Relaxed structures: Pm-3m LaPb3(110) on P42/mnm TaO2(100)

2 cells of LaPb3(110) on 5 of TaO2(100), with [001] along [010]; the film is strained by +2.5% and +0.5% in the plane and −0.9% along its normal. The learned potential PET-MAD placed the film on the substrate, for up to three pairs of terminations. DFT then relaxed up to 6 Å on each side of the interface, with the rest of the substrate held and the rest of the film rigid, and the same atoms of each slab alone.

The interface (8 La, 50 O, 24 Pb and 25 Ta atoms), relaxed in r2SCAN+rVV10:
107
Lattice="0 4.948 0 -14.267 0 0 0 0 38.4" pbc="T T F"
O -12.837 0.385 6.605
O -9.983 0.385 6.605
O -7.13 0.385 6.605
O -4.277 0.385 6.605
O -1.423 0.385 6.605
Ta -14.262 4.895 7.841
Ta -11.409 4.895 7.841
Ta -8.555 4.895 7.841
Ta -5.702 4.895 7.841
Ta -2.848 4.895 7.841
O -12.838 3.616 8.534
O -9.984 3.616 8.534
O -7.131 3.616 8.534
O -4.277 3.616 8.534
O -1.424 3.616 8.534
O -11.418 1.283 9.192
O -8.565 1.283 9.192
O -5.711 1.283 9.192
O -2.858 1.283 9.192
O -0.004 1.283 9.192
Ta -12.841 2.454 10.218
Ta -9.988 2.454 10.218
Ta -7.134 2.454 10.218
Ta -4.281 2.454 10.218
Ta -1.427 2.454 10.218
O -11.418 3.616 11.187
O -8.564 3.616 11.187
O -5.711 3.616 11.187
O -2.858 3.616 11.187
O -0.004 3.616 11.187
O -12.843 1.103 11.638
O -9.989 1.103 11.638
O -7.136 1.103 11.638
O -4.283 1.103 11.638
O -1.429 1.103 11.638
Ta -11.414 0 12.683
Ta -8.56 0 12.683
Ta -5.707 0 12.683
Ta -2.853 0 12.683
Ta 0 0 12.683
O -12.854 3.834 13.641
O -9.977 3.841 13.643
O -7.142 3.813 13.646
O -4.273 3.849 13.721
O -1.428 3.871 13.689
O -11.413 1.446 13.982
O -0.006 1.427 14.013
O -5.675 1.338 14.11
O -2.842 1.417 14.146
O -8.618 1.408 14.15
Ta -10.109 2.444 15.115
Ta -7.029 2.517 15.152
Ta -4.383 2.461 15.16
Ta -1.217 2.502 15.168
Ta -12.857 2.436 15.313
O -11.363 3.807 15.898
O -8.583 3.647 15.984
O -2.845 3.553 16.081
O -0.027 3.849 16.116
O -5.674 3.645 16.209
O -7.141 1.036 16.495
O -1.702 1.225 16.581
O -4.37 1.196 16.818
O -9.765 1.371 16.762
Ta -11.498 0.331 17.116
Ta -14.138 0.577 17.282
O -12.621 2.013 17.476
Ta -8.7 4.815 17.529
Ta -2.85 4.829 17.453
Ta -5.949 0.16 17.753
O -7.206 3.742 18.293
O -10.214 4.118 18.449
O -1.35 4.401 18.413
O -12.813 4.664 18.492
O -4.282 4.304 18.652
La -11.909 2.879 19.718
Pb -7.743 1.754 19.853
Pb -1.079 2.169 19.926
La -4.452 2.333 20.197
Pb -13.489 0.022 21.729
Pb -2.618 4.799 21.736
Pb -9.952 4.939 21.705
Pb -6.165 4.755 21.819
Pb -11.589 2.383 23.321
La -8.02 2.361 23.344
Pb -4.46 2.266 23.488
La -0.921 2.393 23.464
Pb -13.401 4.843 25.094
Pb -9.834 4.843 25.094
Pb -6.268 4.843 25.094
Pb -2.701 4.843 25.094
La -11.618 2.369 26.817
Pb -8.051 2.369 26.817
La -4.484 2.369 26.817
Pb -0.917 2.369 26.817
Pb -9.835 4.847 28.544
Pb -2.701 4.847 28.544
Pb -13.38 4.843 28.551
Pb -6.247 4.843 28.551
La -8.051 2.372 30.175
La -0.918 2.372 30.175
Pb -11.61 2.369 30.465
Pb -4.476 2.369 30.465
Pb -9.953 4.844 31.882
Pb -2.819 4.844 31.882
Pb -13.268 4.85 31.882
Pb -6.134 4.85 31.882

The strained slab of Pm-3m LaPb3(110) alone (8 La and 24 Pb atoms), relaxed in r2SCAN+rVV10:
32
Lattice="0 4.948 0 -14.267 0 0 0 0 25.6" pbc="T T F"
Pb -8.049 2.287 6.875
Pb -0.916 2.286 6.875
La -11.618 2.286 7.27
La -4.484 2.286 7.27
Pb -13.522 4.76 8.511
Pb -9.712 4.76 8.514
Pb -6.388 4.76 8.512
Pb -2.579 4.76 8.515
Pb -11.616 2.288 10.449
La -8.046 2.285 10.401
Pb -4.482 2.288 10.449
La -0.911 2.285 10.401
Pb -13.393 4.761 12.055
Pb -9.826 4.761 12.055
Pb -6.259 4.761 12.055
Pb -2.693 4.761 12.055
La -11.609 2.287 13.779
Pb -8.043 2.287 13.779
La -4.476 2.287 13.779
Pb -0.909 2.287 13.779
Pb -13.372 4.761 15.512
Pb -9.827 4.764 15.506
Pb -6.238 4.761 15.512
Pb -2.693 4.764 15.506
La -8.043 2.29 17.137
La -0.909 2.29 17.137
Pb -11.601 2.287 17.426
Pb -4.468 2.287 17.426
Pb -13.259 4.768 18.844
Pb -9.944 4.762 18.844
Pb -6.126 4.768 18.844
Pb -2.811 4.762 18.844

The interface (8 La, 50 O, 24 Pb and 25 Ta atoms), relaxed in r2SCAN+rVV10:
107
Lattice="0 4.948 0 -14.267 0 0 0 0 40.32" pbc="T T F"
O -12.837 0.385 6.907
O -9.983 0.385 6.907
O -7.13 0.385 6.907
O -4.277 0.385 6.907
O -1.423 0.385 6.907
Ta -14.262 4.895 8.143
Ta -11.409 4.895 8.143
Ta -8.555 4.895 8.143
Ta -5.702 4.895 8.143
Ta -2.848 4.895 8.143
O -12.838 3.616 8.836
O -9.984 3.616 8.836
O -7.131 3.616 8.836
O -4.277 3.616 8.836
O -1.424 3.616 8.836
O -11.418 1.283 9.494
O -8.565 1.283 9.494
O -5.711 1.283 9.494
O -2.858 1.283 9.494
O -0.004 1.283 9.494
Ta -12.841 2.454 10.52
Ta -9.988 2.454 10.52
Ta -7.134 2.454 10.52
Ta -4.281 2.454 10.52
Ta -1.427 2.454 10.52
O -11.418 3.616 11.489
O -8.564 3.616 11.489
O -5.711 3.616 11.489
O -2.858 3.616 11.489
O -0.004 3.616 11.489
O -12.843 1.103 11.941
O -9.989 1.103 11.941
O -7.136 1.103 11.941
O -4.283 1.103 11.941
O -1.429 1.103 11.941
Ta -11.414 0 12.986
Ta -8.56 0 12.986
Ta -5.707 0 12.986
Ta -2.853 0 12.986
Ta 0 0 12.986
O -9.99 3.82 13.965
O -7.119 3.846 14.007
O -4.301 3.84 14.024
O -1.407 3.844 14.008
O -12.86 3.852 14.007
O -11.394 1.357 14.441
O -2.88 1.304 14.457
O -14.232 1.393 14.508
O -8.572 1.351 14.456
O -5.746 1.386 14.53
Ta -12.702 2.479 15.406
Ta -7.257 2.484 15.414
Ta -1.557 2.478 15.447
Ta -9.987 2.509 15.515
Ta -4.168 2.483 15.485
O -14.239 3.51 16.396
O -5.746 3.554 16.413
O -11.449 3.696 16.435
O -8.545 3.698 16.424
O -2.828 3.68 16.55
O -10.02 1.137 16.967
O -1.384 1.184 17.015
O -12.811 1.317 17.049
O -4.303 1.184 17.096
O -7.154 1.348 17.091
Ta -14.162 4.873 17.675
Ta -5.827 4.896 17.732
Ta -2.806 0.026 18.039
Ta -11.491 0.056 18.005
Ta -8.514 0.064 17.954
O -10.001 3.879 18.606
O -4.331 4.179 18.807
O -1.3 4.144 18.964
O -7.022 4.633 19.293
O -13.006 4.725 19.301
Pb -9.933 1.772 20.157
Pb -2.51 1.831 20.442
La -0.213 4.229 21.168
La -7.572 4.234 21.552
Pb -11.021 4.145 21.835
Pb -3.927 4.226 21.809
Pb -12.929 1.723 23.365
Pb -9.335 1.711 23.413
Pb -5.808 1.734 23.389
Pb -2.148 1.639 23.484
Pb -0.331 4.149 25.006
Pb -7.471 4.179 25.106
La -11.045 4.154 25.248
La -3.982 4.129 25.279
Pb -12.871 1.671 26.878
Pb -9.304 1.671 26.878
Pb -5.738 1.671 26.878
Pb -2.171 1.671 26.878
Pb -11.061 4.145 28.535
Pb -3.928 4.145 28.535
La -7.514 4.143 28.563
La -0.38 4.143 28.563
Pb -13.055 1.67 30.346
Pb -9.306 1.669 30.296
Pb -5.922 1.67 30.346
Pb -2.172 1.669 30.296
La -11.061 4.147 31.837
La -3.928 4.147 31.837
Pb -7.446 4.144 32.401
Pb -0.312 4.144 32.401
Pb -12.777 1.675 33.473
Pb -5.643 1.675 33.473

The strained slab of Pm-3m LaPb3(110) alone (8 La and 24 Pb atoms), relaxed in r2SCAN+rVV10:
32
Lattice="0 4.948 0 -14.267 0 0 0 0 26.88" pbc="T T F"
Pb -9.363 1.722 6.885
Pb -2.229 1.722 6.885
Pb -11.113 4.196 7.83
Pb -3.98 4.196 7.825
La -7.478 4.198 8.439
La -0.345 4.198 8.438
Pb -12.871 1.724 10.043
Pb -9.424 1.725 9.987
Pb -5.736 1.724 10.042
Pb -2.29 1.725 9.987
La -11.054 4.198 11.729
Pb -7.51 4.197 11.74
La -3.92 4.198 11.728
Pb -0.377 4.197 11.74
Pb -12.881 1.723 13.45
Pb -9.314 1.723 13.45
Pb -5.748 1.723 13.45
Pb -2.181 1.723 13.45
Pb -11.071 4.197 15.106
La -7.524 4.195 15.135
Pb -3.938 4.197 15.106
La -0.39 4.195 15.135
Pb -13.065 1.722 16.917
Pb -9.316 1.721 16.868
Pb -5.932 1.722 16.917
Pb -2.182 1.721 16.868
La -11.071 4.199 18.409
La -3.938 4.199 18.409
Pb -7.456 4.196 18.973
Pb -0.322 4.196 18.973
Pb -12.787 1.726 20.045
Pb -5.653 1.726 20.045

The strained slab of Pm-3m LaPb3(110) alone (8 La and 24 Pb atoms), relaxed in r2SCAN+rVV10:
32
Lattice="0 4.948 0 -14.267 0 0 0 0 25.6" pbc="T T F"
Pb -12.813 1.759 6.811
Pb -8.813 1.76 6.811
Pb -5.68 1.76 6.81
Pb -1.68 1.76 6.81
Pb -7.246 4.234 8.263
Pb -0.113 4.233 8.262
La -10.813 4.234 8.451
La -3.68 4.234 8.451
Pb -12.561 1.76 10.127
Pb -9.068 1.76 10.127
Pb -5.428 1.76 10.127
Pb -1.934 1.76 10.127
Pb -10.815 4.234 11.826
La -7.248 4.234 11.826
Pb -3.682 4.234 11.826
La -0.115 4.234 11.826
Pb -12.599 1.76 13.55
Pb -9.032 1.76 13.55
Pb -5.465 1.76 13.55
Pb -1.898 1.76 13.55
Pb -7.245 4.236 15.108
Pb -0.111 4.236 15.108
La -10.821 4.231 15.212
La -3.687 4.231 15.212
Pb -12.435 1.756 17.146
Pb -9.214 1.757 17.139
Pb -5.301 1.756 17.146
Pb -2.08 1.757 17.139
La -7.26 4.232 18.293
La -0.127 4.232 18.293
Pb -10.819 4.236 18.843
Pb -3.686 4.236 18.843
